Relaxed surfaces of YGeAsO6 (P312)

Miller indices refer to the conventional cell with roughly a = 4.9 Å, c = 4.9 Å. A slab's termination, or an adsorbate's site, needn't be the most stable one. Unless it was free, the lattice is the bulk crystal's, which may come from another functional.

A (10-11) slab (4 As, 4 Ge, 24 O and 4 Y atoms), relaxed in r2SCAN with the first 15 atoms held:
36
Lattice="4.8853 0 0 2.4427 6.4755 0 0 0 27.0917" pbc="T T F"
Ge 2.443 4.646 11.397
O 1.508 3.032 11.684
Y 2.443 0.947 11.931
O 5.76 5.315 12.205
As 4.885 3.724 12.465
O 4.252 2.042 12.831
O 3.377 4.598 13.036
O 1.568 0.985 14.056
O 5.519 3.609 14.183
Ge 4.885 1.881 14.6
O 3.951 0.268 14.887
Y 2.443 4.658 15.134
O 3.317 2.551 15.408
As 2.443 0.96 15.668
O 4.252 5.753 16.033
O 3.944 0.024 7.71
O 3.077 2.642 7.831
Ge 2.556 1.054 8.364
O 3.988 5.857 8.422
Y 4.722 3.682 8.737
O 0.871 1.622 8.96
As 2.463 6.451 9.198
O 1.838 4.768 9.633
O 3.434 0.879 9.968
O 4.014 3.728 10.868
O 3.133 6.342 10.958
O 0.923 1.827 16.266
O 6.364 4.643 17.161
O 3.058 0.862 17.414
Ge 4.834 5.624 17.859
O 3.916 3.951 18.163
Y 5.001 1.904 18.285
As 2.287 4.562 18.716
O 3.262 6.197 18.674
O 1.8 3.021 19.294
O 5.854 5.53 19.407

A (2-1-12) slab (6 As, 6 Ge, 36 O and 6 Y atoms), relaxed in r2SCAN:
54
Lattice="6.9209 0 0 0 8.4616 0 0 0 26.3094" pbc="T T F"
O 6.662 8.438 7.775
O 1.73 6.894 8.517
O 1.816 1.594 8.559
Y 3.286 0.045 8.932
Ge 0.126 1.337 8.963
As 0.098 7.17 8.981
O 5.175 6.902 9.08
O 5.126 1.561 9.155
O 4.697 4.182 9.338
O 0.037 2.802 10.086
O 0.091 5.714 10.061
O 0.288 8.427 10.232
As 5.131 2.848 10.432
Ge 5.135 5.606 10.415
Y 1.764 4.208 10.561
O 3.351 2.63 10.884
O 3.305 5.845 10.906
O 3.223 8.429 11.139
O 5.458 4.201 11.641
O 5.327 1.631 11.868
O 5.269 6.864 11.897
Ge 3.503 1.422 12.302
As 3.49 7.026 12.284
Y 6.829 0.004 12.466
O 1.684 6.941 12.646
O 1.648 1.551 12.699
O 1.416 4.189 12.816
O 3.829 8.419 13.494
O 3.597 5.781 13.61
O 3.561 2.71 13.664
Y 5.337 4.234 13.844
As 1.754 2.795 14.026
Ge 1.742 5.653 14.007
O 6.897 2.633 14.412
O 6.839 5.862 14.441
O 6.708 8.432 14.669
O 2.021 4.199 15.17
O 1.939 1.614 15.403
O 1.894 6.86 15.425
Y 3.48 8.439 15.749
Ge 0.11 1.375 15.895
As 0.114 7.079 15.877
O 4.957 4.196 16.077
O 5.154 1.483 16.248
O 5.207 7.033 16.224
O 0.548 8.412 16.971
O 0.07 2.671 17.23
O 0.119 5.792 17.155
As 5.146 2.939 17.329
Ge 5.119 5.568 17.346
Y 1.958 4.276 17.378
O 3.515 2.663 17.793
O 3.428 5.825 17.75
O 5.503 4.208 18.534

A (11-22) slab (6 As, 6 Ge, 36 O and 6 Y atoms), relaxed in r2SCAN:
54
Lattice="6.9209 0 0 0 8.4616 0 0 0 24.5141" pbc="T T F"
O 4.32 8.45 7.449
O 4.839 6.067 7.832
O 4.882 2.438 7.876
O 2.031 2.604 7.917
O 2.16 5.848 7.862
Y 6.689 0.034 8.099
Ge 3.295 1.445 8.103
As 3.334 7.035 8.115
O 2.06 8.408 8.138
O 6.364 4.182 9.299
Y 1.729 4.196 9.372
O 6.566 1.545 9.575
As 5.185 2.804 9.595
Ge 5.205 5.634 9.582
O 6.591 6.96 9.581
O 3.742 6.977 9.825
O 3.814 1.52 9.862
O 4.005 4.193 9.853
O 1.192 8.429 11.14
O 1.329 5.812 11.249
O 1.391 2.681 11.308
Ge 0.013 1.411 11.435
O 5.525 2.682 11.401
O 5.559 5.828 11.426
As 0.011 7.06 11.416
Y 3.471 0.017 11.526
O 5.745 8.43 11.671
O 2.876 4.199 12.843
Y 5.15 4.248 12.989
O 3.062 1.598 13.088
As 1.689 2.829 13.098
Ge 1.687 5.642 13.08
O 3.096 6.913 13.113
O 0.31 6.912 13.206
O 0.371 1.581 13.265
O 0.508 4.198 13.375
O 4.879 2.746 14.689
O 4.807 5.751 14.652
O 4.616 8.424 14.661
Ge 3.417 1.403 14.932
O 2.031 2.729 14.933
O 2.055 5.776 14.939
As 3.436 7.034 14.919
Y 6.892 8.426 15.142
O 2.257 8.413 15.215
As 5.287 2.804 16.399
O 6.561 4.177 16.376
Y 1.932 4.265 16.415
Ge 5.326 5.675 16.411
O 3.739 6.669 16.638
O 6.59 6.834 16.597
O 6.461 1.617 16.653
O 3.782 1.836 16.682
O 4.301 4.219 17.066

A (10-12) slab (5 As, 5 Ge, 30 O and 5 Y atoms), relaxed in r2SCAN with the first 15 atoms held:
45
Lattice="4.8853 0 0 0 9.7791 0 0 0 25.5742" pbc="T T F"
O 1.508 0.847 11.133
Ge 2.443 2.466 11.391
O 3.076 4.235 11.561
O 4.252 9.316 11.892
As 0 1.246 12.097
O 0.875 2.834 12.373
O 1.568 7.915 12.703
Y 0 4.915 12.804
O 3.377 1.885 12.923
O 3.951 6.966 13.253
Ge 0 8.584 13.511
O 0.634 0.574 13.682
O 1.809 5.655 14.013
As 2.443 7.364 14.218
O 3.317 8.953 14.494
O 4.517 7.198 7.55
O 0.468 0.389 7.731
As 4.636 8.747 8.295
O 1.591 5.379 8.396
Y 0.082 2.387 8.767
O 3.152 9.28 8.834
O 3.998 4.442 8.916
Ge 0.087 6.118 9.117
O 0.614 8.002 9.621
O 1.885 3.112 9.699
As 2.476 4.921 9.892
O 3.394 6.471 10.103
O 4.027 1.8 10.565
O 0.975 5.545 10.733
Y 2.48 8.492 10.787
O 4.012 4.311 14.843
Y 2.402 1.33 14.969
O 0.91 7.985 15.01
O 1.476 3.347 15.455
Ge 2.449 4.912 15.737
O 3.035 6.773 15.85
O 4.238 1.951 16.014
As 4.855 3.707 16.484
O 1.683 0.411 16.714
O 0.888 5.35 16.718
Y 4.845 7.535 16.893
O 3.407 4.402 17.213
Ge 0.234 1.077 17.374
O 4.367 9.373 17.909
O 0.509 2.771 17.963
